Relaxed structures: amorphous Ta54Nb21Zr15Hf10 oxide

A learned potential made each cell by melting and quenching, and DFT then relaxed it at 0 K.

A cell of the glass, with its volume free (Hf3Nb6O69Ta16Zr4), relaxed in r2SCAN+rVV10:
98
Lattice="11.1507 0 0 0 11.1507 0 0 0 11.1507" pbc="T T T"
O 5.023 5.206 0.262
Ta 7.135 4.519 0.67
O 9.219 1.299 0.794
O 6.451 2.822 0.753
Ta 5.572 9.58 0.838
O 6.399 0.257 0.879
O 3.784 1.935 0.995
O 8.919 4.128 1.063
Ta 10.381 2.772 1.153
O 1.094 1.915 1.263
O 2.791 5.779 1.337
Hf 2.423 3.584 1.423
O 0.188 7.923 1.359
O 1.345 10.234 1.366
Nb 8.457 10.73 1.402
O 10.059 9.951 1.623
O 0.543 4.349 1.677
O 4.72 7.898 1.695
O 7.179 9.198 1.687
Zr 2.505 0.544 1.948
O 4.149 10.328 1.931
Ta 4.637 5.959 2.087
O 6.521 5.55 2.185
Zr 0.959 6.303 2.208
O 3.957 4.233 2.9
O 10.042 2.421 3.1
O 1.933 8.115 3.094
Nb 0.376 9.35 3.076
O 8.461 0.186 3.259
Hf 3.844 8.905 3.414
O 2.326 2.304 3.461
O 0.266 0.117 3.646
O 10.669 6.156 3.585
O 2.684 10.756 3.829
O 1.896 5.442 3.95
O 4.338 6.81 3.929
O 10.059 8.639 3.88
O 5.662 9.347 4.227
Ta 9.663 1.123 4.397
Ta 2.921 3.887 4.646
Nb 1.742 0.957 4.992
Ta 0.172 5.477 5.19
O 0.861 9.154 5.195
O 0.182 1.75 5.449
O 9.941 4.323 5.437
O 3.513 8.64 5.412
O 8.205 8.524 5.486
O 4.251 4.817 5.63
O 8.572 1.978 5.718
O 3.161 2.22 5.782
O 1.447 4.125 5.834
Ta 6.59 9.303 5.829
O 9.9 10.65 5.763
O 6.779 0.077 5.9
Nb 4.147 6.713 5.923
Nb 10.098 8.867 5.953
O 10.934 6.852 6.442
O 5.674 7.584 6.417
O 2.138 11.124 6.567
Ta 2.187 9.229 6.67
O 2.468 6.965 6.838
Zr 9.347 3.28 7.028
O 5.755 2.784 7.156
O 7.95 4.966 7.174
Ta 6.798 1.075 7.553
O 4.747 0.511 7.68
O 0.73 8.747 7.729
Hf 3.72 2.282 7.772
O 9.324 8.78 7.796
O 6.479 9.73 7.837
O 10.89 2.468 7.916
O 8.603 0.41 8.034
O 3.573 9.243 8.063
O 2.753 4.031 8.177
Ta 6.646 4.308 8.229
O 5.084 5.437 8.188
O 7.826 2.686 8.358
O 0.253 5.02 8.413
Ta 0.865 6.802 8.416
O 2.162 1.683 8.867
Ta 4.957 10.09 8.942
Ta 9.28 10.175 9.041
Ta 1.029 3.214 9.057
O 2.432 6.517 9.394
O 6.358 0.706 9.451
O 4.835 2.93 9.617
Zr 3.741 5.08 9.714
O 10.981 10.439 9.792
O 11.107 7.537 9.878
O 7.261 4.885 9.973
O 5.601 8.809 10.265
O 10.917 3.082 10.492
O 2.317 8.937 10.468
O 2.318 3.868 10.635
O 8.322 9.98 10.585
O 4.295 11.016 10.571
Ta 5.315 1.555 10.94
Nb 0.681 9.096 10.953

A cell of the glass, with its volume free (Hf3Nb6O71Ta16Zr5), relaxed in r2SCAN+rVV10:
101
Lattice="11.0696 0 0 0 11.0696 0 0 0 11.0696" pbc="T T T"
O 1.95 5.993 0.301
O 6.765 6.73 1.026
O 8.637 4.537 1.098
O 10.982 10.544 1.19
O 6.058 3.921 1.383
Ta 9.473 0.803 1.53
O 5.189 1.45 1.545
O 7.791 1.703 1.452
Ta 5.29 8.935 1.635
Ta 5.207 5.583 1.859
Ta 8.874 6.24 1.888
O 9.343 8.097 1.881
O 4.347 7.408 1.984
O 3.475 4.892 2.064
O 1.116 7.872 2.089
O 4.019 10.174 2.078
Nb 1.53 5.962 2.194
O 10.703 5.745 2.311
Ta 10.824 9.16 2.378
O 10.472 1.994 2.509
O 8.889 10.56 2.787
Hf 6.571 2.439 2.883
O 6.625 9.088 2.897
Zr 4.127 0.828 3.173
O 1.506 4.114 3.263
O 7.912 6.098 3.439
O 2.092 1.027 3.545
O 4.591 2.768 3.673
O 6.348 0.572 3.812
O 5.324 5.514 3.773
O 2.518 6.377 3.812
O 0.181 9.875 4.011
Zr 0.585 2.533 4.073
O 7.516 3.481 4.198
Zr 3.445 4.409 4.28
Ta 7.512 10.151 4.331
O 2.512 8.899 4.584
O 8.751 8.549 4.764
Zr 6.986 5.176 5.031
Hf 1.746 10.691 4.988
O 0.326 7.175 5.15
O 3.942 0.179 5.232
O 10.223 3.268 5.232
O 8.633 0.193 5.457
O 2.242 3.092 5.529
Ta 2.275 7.368 5.588
O 0.284 0.927 5.67
O 6.447 9.341 5.71
O 9.049 5.772 5.832
O 5.07 4.126 5.968
Ta 9.831 7.695 5.984
O 2.88 5.503 6.058
O 4.111 7.859 6.253
O 6.629 6.61 6.482
O 10.495 9.496 6.62
Ta 9.939 0.255 6.841
O 5.958 1.152 6.815
O 7.545 3.726 6.798
Nb 9.466 4.108 6.75
O 0.36 4.799 6.915
O 2.392 10.481 6.919
Nb 5.724 8.073 7.021
Nb 4.245 0.203 7.122
Nb 1.959 4.109 7.146
Ta 5.809 2.986 7.254
O 1.62 7.923 7.312
O 3.791 2.019 7.687
O 9.824 2.122 7.757
O 9.477 7.497 7.872
O 5.401 9.935 8.037
O 8.334 10.773 8.09
O 0.167 0.102 8.459
O 1.427 2.697 8.45
O 9.491 4.847 8.453
Zr 1.561 9.482 8.578
O 2.626 5.178 8.672
O 7.103 8.158 8.748
O 4.802 7.06 8.765
O 5.637 3.385 9.018
O 3.225 10.982 9.112
Ta 7.047 10.192 9.279
Ta 2.769 1.699 9.517
Ta 10.764 1.788 9.53
O 7.251 5.57 9.663
Nb 9.443 8.041 9.656
O 2.642 8.275 9.831
O 0.02 8.738 9.777
Ta 3.085 6.479 9.904
O 6.297 0.602 10.078
O 7.805 2.968 10.128
Ta 6.211 6.986 10.116
O 10.546 3.487 10.341
Ta 8.853 4.443 10.254
O 8.407 9.429 10.463
O 9.559 0.924 10.648
O 1.27 1.343 10.596
O 3.911 2.559 10.621
O 9.388 6.538 10.791
O 5.797 8.927 10.847
Hf 5.963 2.406 10.902
O 4.657 5.939 10.922

A cell of the glass, with its volume free (Hf3Nb6O69Ta16Zr4), relaxed in r2SCAN+rVV10:
98
Lattice="10.9599 0 0 0 10.9599 0 0 0 10.9599" pbc="T T T"
O 8.574 7.403 0.2
Ta 9.791 9.101 0.214
O 1.82 1.454 0.268
Hf 8.103 1.479 0.341
O 0.077 7.25 0.28
Nb 0.484 2.834 0.386
O 6.771 3.155 0.39
O 5.595 7.325 0.354
O 10.358 4.492 0.605
O 2.024 5.354 0.625
O 10.122 1.698 0.767
O 0.304 9.904 0.922
Hf 2.26 10.503 1.148
Nb 9.701 6.089 1.169
O 7.91 5.459 1.525
O 4.497 4.17 1.575
O 7.096 0.272 1.654
Zr 6.999 7.466 1.77
O 4.062 0.19 1.993
O 8.597 9.023 1.983
O 1.376 3.262 2.099
Ta 6.412 3.995 2.114
O 8.223 2.749 2.308
Ta 2.863 4.816 2.282
O 5.478 8.862 2.616
O 5.874 5.867 2.701
O 3.47 6.58 2.661
O 2.391 9.075 2.727
Nb 5.67 0.488 2.801
O 1.503 0.556 2.825
O 5.702 2.337 2.923
O 10.091 6.924 2.855
O 1.424 5.485 3.538
Nb 4.017 8.209 3.529
O 10.63 9.586 3.69
O 3.108 3.39 3.781
O 7.501 7.404 3.781
Ta 1.42 2.202 3.875
Ta 8.98 8.8 3.923
O 10.506 2.116 3.96
O 7.169 4.274 3.956
Ta 8.871 3.151 4.08
O 9.793 4.748 4.325
Zr 1.484 9.918 4.386
Ta 0.094 6.256 4.512
O 5.706 0.039 4.682
Ta 6.234 5.918 4.667
O 8.254 10.322 4.735
O 4.874 7.267 4.895
O 3.462 9.478 5.009
O 2.171 0.83 5.16
O 1.161 7.849 5.155
O 4.856 4.746 5.259
O 9.566 7.641 5.423
O 1.359 3.444 5.461
O 8.23 2.418 5.653
Nb 3.367 3.679 5.821
Hf 4.106 0.244 6.04
O 7.45 5.864 6.114
O 6.736 8.557 6.128
O 4.413 2.192 6.16
O 0.397 5.71 6.336
Ta 7.24 10.307 6.416
O 0.043 9.711 6.847
O 2.792 4.993 7.049
Nb 8.005 7.341 7.195
Zr 0.363 7.642 7.204
O 5.719 10.943 7.257
O 8.694 0.676 7.438
O 10.17 3.587 7.369
O 2.208 2.63 7.488
Ta 1.043 4.188 7.619
Ta 8.589 2.604 7.675
O 8.388 9.301 7.69
O 3.02 10.75 7.768
O 6.792 3.209 7.86
O 9.6 6.875 7.937
O 1.972 8.078 8.35
Ta 10.075 10.435 8.324
O 6.913 6.921 8.6
O 0.877 5.804 8.836
O 4.846 8.466 8.838
O 0.435 0.634 8.869
Ta 3.252 9.305 9.057
Zr 2.361 1.478 9.165
O 10.504 8.86 9.333
O 4.114 2.499 9.418
O 8.825 2.477 9.517
Ta 5.902 2.871 9.538
O 1.025 3.276 9.528
O 3.482 6.244 9.574
Ta 5.337 6.626 9.655
O 5.764 4.833 9.804
O 6.594 1.178 9.927
Ta 1.777 6.715 10.258
O 3.271 10.785 10.278
O 8.954 10.594 10.352
O 2.487 8.507 10.783

A cell of the glass, with its volume free (Hf3Nb6O71Ta16Zr5), relaxed in r2SCAN+rVV10:
101
Lattice="11.0045 0 0 0 11.0045 0 0 0 11.0045" pbc="T T T"
O 6.226 1.995 0.069
Nb 7.811 2.767 0.051
O 2.403 0.441 0.178
O 8.736 0.931 0.193
O 0.068 7.635 0.736
O 2.79 8.606 0.672
Ta 1.506 9.913 0.735
O 10.552 10.268 0.848
O 3.897 2.765 0.947
O 10.108 3.957 0.947
O 6.857 5.519 0.94
Zr 0.483 5.546 0.98
O 1.955 4.134 1.263
O 4.753 7.41 1.7
Zr 5.605 9.432 1.803
O 7.426 10.432 1.785
O 7.909 3.102 1.898
Ta 9.217 10.87 1.98
O 4.747 0.407 2.074
O 4.379 5.155 2.381
O 1.857 6.557 2.37
O 7.104 7.994 2.374
Ta 9.617 3.303 2.708
Ta 3.299 3.477 2.691
Ta 6.273 6.02 2.675
O 1.519 10.074 2.663
O 9.994 1.432 2.758
O 8.244 6.075 3.244
O 9.528 9.418 3.209
O 1.903 2.314 3.288
O 10.65 4.843 3.304
Nb 3.348 6.64 3.399
O 4.646 2.635 3.664
O 6.435 4.438 3.718
Ta 8.468 7.916 3.694
O 3.374 8.566 3.845
Ta 5.069 0.672 3.966
O 6.901 1.467 3.974
O 5.564 9.833 3.994
O 5.428 6.958 4.131
O 2.779 4.8 4.154
O 8.678 3.407 4.441
Ta 1.941 9.812 4.473
O 3.274 0.319 4.653
O 0.736 8.378 4.873
Ta 6.657 3.077 4.999
O 0.754 0.199 5.103
Nb 1.501 1.947 5.134
O 0.137 3.14 5.213
O 9.568 6.991 5.162
O 7.42 8.333 5.188
Hf 10.025 4.854 5.293
O 3.449 6.646 5.507
Zr 4.894 8.429 5.572
O 2.952 2.957 5.842
O 5.393 1.539 5.857
O 5.319 4.277 6.088
Ta 3.54 4.752 6.082
O 8.051 5.132 6.109
O 0.556 5.928 6.325
O 2.99 9.181 6.365
Ta 10.921 7.789 6.502
Ta 7.716 6.947 6.644
O 5.714 10.001 6.738
O 7.389 2.621 6.825
O 5.909 7.239 6.915
O 1.298 1.802 7.236
O 0.497 9.471 7.223
Nb 6.305 0.616 7.339
O 9.202 7.911 7.441
O 10.137 4.272 7.512
O 2.755 4.932 7.802
O 8.142 0.202 7.865
Hf 8.26 3.951 8.028
Ta 2.195 9.236 8.161
Zr 0.8 5.198 8.41
O 7.734 6.009 8.385
O 0.7 7.323 8.352
O 2.776 10.94 8.636
O 5.488 0.838 8.915
Nb 1.704 1.58 8.924
O 3.345 7.989 8.935
O 8.771 2.382 9.263
Ta 9.239 0.345 9.402
O 0.046 0.783 9.391
O 3.482 2.331 9.544
O 1.281 3.45 9.582
O 9.42 9.514 9.595
O 7.394 4.265 9.902
O 0.991 9.237 9.894
O 10.532 5.841 9.985
Nb 10.461 7.874 10.015
O 5.794 7.442 10.098
Ta 7.206 6.31 10.264
O 4.472 5.106 10.378
O 2.046 5.805 10.462
Ta 3.047 3.957 10.582
Zr 3.846 7.139 10.682
O 8.609 7.418 10.676
Hf 4.497 0.889 10.871
O 5.091 10.008 10.996

A cell of the glass, with its volume free (Hf3Nb7O69Ta15Zr4), relaxed in r2SCAN+rVV10:
98
Lattice="10.9242 0 0 0 10.9242 0 0 0 10.9242" pbc="T T T"
O 0.812 6.519 0.043
Hf 3.817 3.263 0.137
O 8.752 10.182 0.082
O 5.45 6.647 0.263
O 3.002 7.82 0.561
O 9.34 1.966 0.736
O 1.983 2.518 0.871
O 4.333 1.487 0.952
O 3.082 5.097 1.014
O 5.415 3.844 1.05
Ta 0.063 2.833 1.18
Ta 1.14 8.254 1.213
Nb 5.035 8.51 1.162
O 4.184 10.128 1.31
Hf 8.525 8.668 1.432
Zr 2.556 0.596 1.704
O 10.459 9.182 1.7
O 6.644 9.233 1.889
Zr 4.985 5.405 2.112
O 10.699 4.356 2.208
O 0.518 1.019 2.279
O 1.806 9.648 2.326
O 0.766 6.952 2.525
O 9.049 6.988 2.556
O 4.703 7.524 2.71
O 6.776 5.401 2.995
O 8.78 10.042 3.17
O 3.45 0.618 3.441
O 6.033 0.791 3.432
Ta 10.284 5.898 3.394
Nb 10.868 10.296 3.44
O 3.401 3.213 3.476
O 3.778 5.563 3.843
Nb 7.051 10.28 3.979
O 9.102 4.277 4.128
Ta 4.566 1.807 4.324
O 5.91 3.278 4.533
O 0.955 5.331 4.526
O 0.079 8.751 4.464
O 6.191 8.776 4.469
O 0.782 2.91 4.728
Ta 7.157 4.643 4.687
O 10.221 0.485 4.831
Nb 2.521 4.328 4.789
Zr 4.711 7.271 4.88
O 1.632 10.627 4.907
O 2.825 8.126 4.994
O 9.607 6.255 5.358
O 6.241 5.996 5.547
O 7.712 0.119 5.593
O 3.036 2.226 5.672
Hf 1.086 1.318 5.941
Zr 10.284 3.924 5.87
Ta 1.493 8.909 5.943
O 5.09 1.016 6.039
O 3.514 5.834 6.148
O 8.069 3.887 6.411
O 4.825 8.466 6.553
O 9.028 8.991 6.643
Nb 9.254 0.069 6.687
O 10.183 2.034 6.735
O 1.675 4.116 6.743
O 0.56 7.479 6.735
Ta 9.548 7.268 7.033
O 0.249 10.446 7.168
O 4.263 3.533 7.393
Ta 3.997 1.629 7.485
Ta 3.064 4.977 7.72
O 2.474 9.311 7.712
O 2.176 1.137 7.771
O 8.015 6.39 7.849
O 10.078 4.745 7.852
O 8.548 0.21 8.347
Ta 8.064 4.217 8.328
Ta 4.35 8.769 8.25
O 4.633 10.792 8.364
O 6.047 7.773 8.641
O 3.489 7.045 8.789
O 1.533 5.463 8.916
O 10.195 7.25 8.884
O 6.392 4.774 9.012
O 8.269 2.599 9.126
Nb 1.195 10.543 9.171
O 4.369 2.03 9.429
O 3.716 4.685 9.589
Ta 10.585 5.551 9.621
O 10.766 0.695 9.713
Ta 6.899 6.561 9.671
O 8.705 5.239 10.005
Nb 8.616 0.883 10.233
O 4.975 9.244 10.172
O 2.637 0.126 10.332
O 0.859 9.089 10.29
Ta 4.823 0.3 10.403
Ta 2.709 6.202 10.428
O 6.647 0.713 10.469
O 0.058 3.808 10.508
O 7.979 7.586 10.812

A cell of the glass, with its volume free (Hf3Nb6O69Ta16Zr4), relaxed in r2SCAN+rVV10:
98
Lattice="10.9225 0 0 0 10.9225 0 0 0 10.9225" pbc="T T T"
O 1.98 3.857 0.027
Ta 10.053 6.151 0.079
O 8.175 5.283 0.193
O 4.387 3.038 0.504
O 0.22 7.778 0.543
O 4.852 0.385 0.728
O 7.399 1.976 0.721
O 2.745 8.983 0.746
O 5.022 5.484 0.837
O 1.659 1.373 0.899
O 2.523 6.29 0.939
Ta 3.307 4.519 1.149
O 8.529 8.717 1.508
O 5.018 8.912 1.844
O 9.833 6.358 1.953
O 0.228 10 2.003
Ta 1.232 0.522 2.5
O 6.955 10.819 2.539
Nb 10.493 8.118 2.572
Zr 5.028 0.032 2.781
O 10.588 1.898 2.758
O 2.923 3.877 2.836
Zr 3.219 8.302 2.797
O 1.292 7.718 2.924
O 2.882 10.447 2.883
O 4.972 2.009 3.258
Hf 7.397 9.146 3.435
O 7.572 2.577 3.507
O 4.137 6.584 3.476
O 6.89 7.205 3.69
O 9.399 9.355 3.686
O 1.931 1.596 4.056
Ta 9.387 2.502 4.064
O 9.317 4.482 4.142
O 1.133 5.031 4.126
O 5.531 9.708 4.394
Nb 2.079 3.357 4.531
O 6.144 4.658 4.529
O 10.157 7.212 4.479
Nb 6.007 2.737 4.573
Ta 5.526 6.416 4.666
O 9.265 0.755 4.794
O 2.863 8.511 4.844
O 0.576 9.777 4.914
Ta 10.542 5.53 5.07
O 0.1 2.86 5.311
O 3.911 3.209 5.272
O 7.892 9.34 5.538
Ta 9.72 10.052 5.576
O 6.35 1.209 5.654
O 8.449 2.739 6.143
O 5.672 7.759 6.145
Ta 1.619 8.594 6.166
O 2.035 4.083 6.439
O 4.481 5.732 6.383
Hf 6.054 9.838 6.409
O 1.019 6.678 6.513
O 4.378 -0.001 6.81
O 5.779 3.304 6.939
O 10.3 4.873 6.938
O 10.221 0.551 7.147
Ta 3.954 3.951 7.101
O 10.496 8.98 7.122
Zr 10.169 2.64 7.17
O 1.791 10.337 7.167
O 3.007 8.038 7.391
O 7.413 0.066 7.545
Nb 7.074 1.859 7.481
Ta 4.649 7.256 7.839
Ta 1.149 5.274 7.92
Ta 3.139 0.475 8.069
O 3.369 2.397 8.12
O 5.611 8.842 8.279
O 3.027 5.23 8.384
O 8.558 2.646 8.632
O 0.584 3.46 8.61
Nb 0.051 10.223 8.595
O 5.755 5.909 8.74
O 5.835 1.558 8.985
O 1.174 0.921 9.133
O 1.203 8.936 9.3
O 0.724 6.195 9.542
O 3.731 10.498 9.512
O 9.527 9.996 9.731
O 3.846 7.59 9.769
O 9.03 7.299 9.867
O 6.538 3.774 10.113
Nb 0.778 2.426 10.411
O 6.793 10.151 10.434
Ta 6.351 5.684 10.507
Hf 8.523 3.237 10.59
Ta 2.036 7.703 10.579
Ta 8.156 8.897 10.639
O 10.04 1.794 10.747
O 6.568 7.65 10.706
Zr 4.945 9.271 10.694
Ta 5.722 1.877 10.829
O 10.37 4.224 10.852
